Computed properties of W5Al2CN2 (R-3m)

W5Al2CN2 was built from Ti5Al2CN2 (R-3m; itself a constructed crystal) by replacing Ti by W.

Method
Our DFT code relaxed the cell in r2SCAN, with our DFT code's soft PAW datasets, plane waves to 500 eV, Gaussian smearing of 0.1 eV. That geometry also served for the hybrid HSE06 (our DFT code). A copy was also relaxed with PBEsol (our DFT code).

Computing times, on virtual CPUs of a shared AMD EPYC server
Method | k-points | One run
r2SCAN (our DFT code) | 12×12×12 | 2.4 min on 1 CPU
r2SCAN (VASP) | 12×12×12 | not given
PBEsol (our DFT code) | 12×12×12 | 89 s on 1 CPU
rMS-RPBEl (VASP) | 12×12×12 | not given
r2SCAN+SOC (our DFT code) | 12×12×12 | 84 s on 4 CPUs
HSE06 (our DFT code) | 11×11×11 | 37 s on 16 CPUs
One run is the wall time to compute the 10-atom cell from scratch, at fixed geometry with those k-points, plus any analysis of its bands, orbitals and charges, which differs between methods.

A machine-learned potential finds that this structure, once disturbed, distorts and gains at least 13 meV per atom. The formation energy's elemental references include diamond-cubic C. HSE06 tends to make a metal's bands too wide and its moments too large, so a GGA is often nearer to measurement. The density of states is a broadened average over interpolated bands, and can be 20% or more from the value at the Fermi level itself.

Structure
Trigonal, R-3m (No. 166, hexagonal axes), with a = 2.844 Å, c = 52.751 Å
C 3b (0, 0, 1/2)
N 6c (0, 0, 0.3623)
Al 6c (0, 0, 0.0984)
W 3a (0, 0, 0), 6c (0, 0, 0.1926), 6c (0, 0, 0.2776)

Properties
Method | Formation energy (eV/atom) | Volume per atom (Å³) | Density of states at E_F (states/eV per atom)
r2SCAN | 0.014 | 12.32 | 0.60
HSE06 | n/a | n/a | 0.47
PBEsol | −0.039 | 12.19 | 0.63

It has no band gap in r2SCAN, and the states at the Fermi level are mainly W d. It has none in HSE06 either. The machine-learned potential MACE-MPA-0 has no result, as it relaxes the crystal to another structure.